Relaxed crystal structures

Sn2P2S6 (Pc), relaxed in r2SCAN+rVV10:
{"group": "Pc", "cell": {"a": 6.541, "b": 7.459, "c": 11.526, "beta": 123.87}, "sites": [["Sn", "2a", 0, 0.1129, 0], ["Sn", "2a", 0.448, 0.369, 0.5081], ["P", "2a", 0.0687, 0.3649, 0.6447], ["P", "2a", 0.3227, 0.1444, 0.7764], ["S", "2a", 0.0957, 0.0539, 0.259], ["S", "2a", 0.3021, 0.4452, 0.1553], ["S", "2a", 0.4797, 0.0648, 0.6733], ["S", "2a", 0.5567, 0.2394, 0.971], ["S", "2a", 0.8394, 0.2515, 0.4547], ["S", "2a", 0.8964, 0.4525, 0.7353]]}

TlSbP2Se6 (P21), relaxed in r2SCAN+rVV10:
{"group": "P2_1", "cell": {"a": 6.789, "b": 7.619, "c": 12.262, "beta": 122.17}, "sites": [["Tl", "2a", 0.2064, 0.115, 0.0148], ["Sb", "2a", 0.7222, 0.9024, 0.4331], ["P", "2a", 0.1115, 0.6294, 0.8044], ["P", "2a", 0.8771, 0.4118, 0.6776], ["Se", "2a", 0.1093, 0.2015, 0.6846], ["Se", "2a", 0.8808, 0.8372, 0.7813], ["Se", "2a", 0.2771, 0.7019, 0.6922], ["Se", "2a", 0.6927, 0.3006, 0.7686], ["Se", "2a", 0.3801, 0.016, 0.5111], ["Se", "2a", 0.6633, 1.0251, 1.0057]]}

Ge2P2Se6 (Pc), relaxed in r2SCAN+rVV10:
{"group": "Pc", "cell": {"a": 6.723, "b": 7.696, "c": 11.937, "beta": 124.42}, "sites": [["Ge", "2a", 0, 0.1015, 0.02], ["Ge", "2a", 0.5091, 0.3545, 0.552], ["P", "2a", 0.0992, 0.3528, 0.6529], ["P", "2a", 0.3582, 0.1417, 0.7822], ["Se", "2a", 0.1297, 0.0721, 0.2672], ["Se", "2a", 0.3369, 0.4502, 0.1566], ["Se", "2a", 0.5142, 0.0612, 0.6702], ["Se", "2a", 0.6063, 0.249, 0.9842], ["Se", "2a", 0.8426, 0.2246, 0.4576], ["Se", "2a", 0.928, 0.4522, 0.7521]]}

Ge2P2S6 (Pc), relaxed in r2SCAN+rVV10:
{"group": "Pc", "cell": {"a": 6.398, "b": 7.443, "c": 11.58, "beta": 124.21}, "sites": [["Ge", "2a", 0, 0.0947, 0.02], ["Ge", "2a", 0.5004, 0.3554, 0.5555], ["P", "2a", 0.0975, 0.3555, 0.6541], ["P", "2a", 0.363, 0.1365, 0.7854], ["S", "2a", 0.1342, 0.0689, 0.2626], ["S", "2a", 0.3344, 0.4568, 0.161], ["S", "2a", 0.5244, 0.0715, 0.6813], ["S", "2a", 0.5991, 0.2262, 0.9816], ["S", "2a", 0.861, 0.2328, 0.4671], ["S", "2a", 0.9237, 0.4519, 0.744]]}

Sn2SbPS6 (Cmc21), relaxed in r2SCAN+rVV10:
{"group": "Cmc2_1", "cell": {"a": 10.696, "b": 14.094, "c": 6.593}, "sites": [["Sb", "4a", 0, 0.0803, 0.3], ["Sn", "8b", 0.3134, 0.1095, 0.7892], ["P", "4a", 0, 0.3004, 0.7035], ["S", "8b", 0.1548, 0.0161, 0.0281], ["S", "8b", 0.1596, 0.2438, 0.5709], ["S", "4a", 0, 0.2755, 0.0023], ["S", "4a", 0, 0.4404, 0.6148]]}

Ge2P2S6 (C2/m), relaxed in r2SCAN+rVV10:
{"group": "C2/m", "cell": {"a": 6.238, "b": 10.984, "c": 6.845, "beta": 107.46}, "sites": [["Ge", "4g", 0, 0.1662, 0], ["P", "4i", 0.4441, 0, 0.8309], ["S", "4i", 0.2667, 0, 0.2514], ["S", "8j", 0.2398, 0.3461, 0.2587]]}

Ge2P2S6 (P-1), relaxed in r2SCAN+rVV10:
{"group": "P-1", "cell": {"a": 6.746, "b": 6.091, "c": 6.833, "alpha": 94.9, "beta": 101.8, "gamma": 123.33}, "sites": [["Ge", "2i", 0.8343, 0.1748, 0.0031], ["P", "2i", 0.4437, 0.4468, 0.8294], ["S", "2i", 0.2618, 0.2359, 0.2399], ["S", "2i", 0.8727, 0.5979, 0.294], ["S", "2i", 0.5891, 0.9111, 0.2392]]}

TlBiP2S6 (P21), relaxed in r2SCAN+rVV10:
{"group": "P2_1", "cell": {"a": 6.604, "b": 7.34, "c": 11.732, "beta": 123.08}, "sites": [["Tl", "2a", 0.1962, 0.12, 0.0021], ["Bi", "2a", 0.8047, 0.8789, 0.5187], ["P", "2a", 0.1056, 0.6323, 0.8017], ["P", "2a", 0.8636, 0.4027, 0.6755], ["S", "2a", 0.091, 0.2135, 0.6748], ["S", "2a", 0.8599, 0.8262, 0.7707], ["S", "2a", 0.2512, 0.7151, 0.6935], ["S", "2a", 0.6819, 0.3149, 0.7563], ["S", "2a", 0.3248, 0.5496, -0.0092], ["S", "2a", 0.6365, 0.5193, 0.4868]]}

SnGeP2Se6 (P1), relaxed in r2SCAN+rVV10:
{"group": "P1", "cell": {"a": 6.785, "b": 7.711, "c": 11.983, "alpha": 90.11, "beta": 124.32, "gamma": 89.67}, "sites": [["Ge", "1a", 0.986, 0.1015, 0.017], ["Ge", "1a", 0.4876, 0.356, 0.5424], ["Sn", "1a", -0.0114, 0.8846, 0.4918], ["Sn", "1a", 0.4585, 0.6403, 0.0133], ["P", "1a", 0.0771, 0.3521, 0.6433], ["P", "1a", 0.0756, 0.6388, 0.1449], ["P", "1a", 0.3315, 0.1393, 0.7729], ["P", "1a", 0.3279, 0.8506, 0.2734], ["Se", "1a", 0.0971, 0.0631, 0.2591], ["Se", "1a", 0.1032, 0.9305, 0.7572], ["Se", "1a", 0.3029, 0.4374, 0.1464], ["Se", "1a", 0.3237, 0.547, 0.6546], ["Se", "1a", 0.4941, 0.0615, 0.664], ["Se", "1a", 0.4807, 0.9456, 0.164], ["Se", "1a", 0.5787, 0.243, 0.9757], ["Se", "1a", 0.5738, 0.7428, 0.4734], ["Se", "1a", 0.8203, 0.2389, 0.446], ["Se", "1a", 0.8304, 0.7711, 0.9492], ["Se", "1a", 0.9054, 0.4496, 0.7422], ["Se", "1a", 0.9035, 0.5441, 0.242]]}
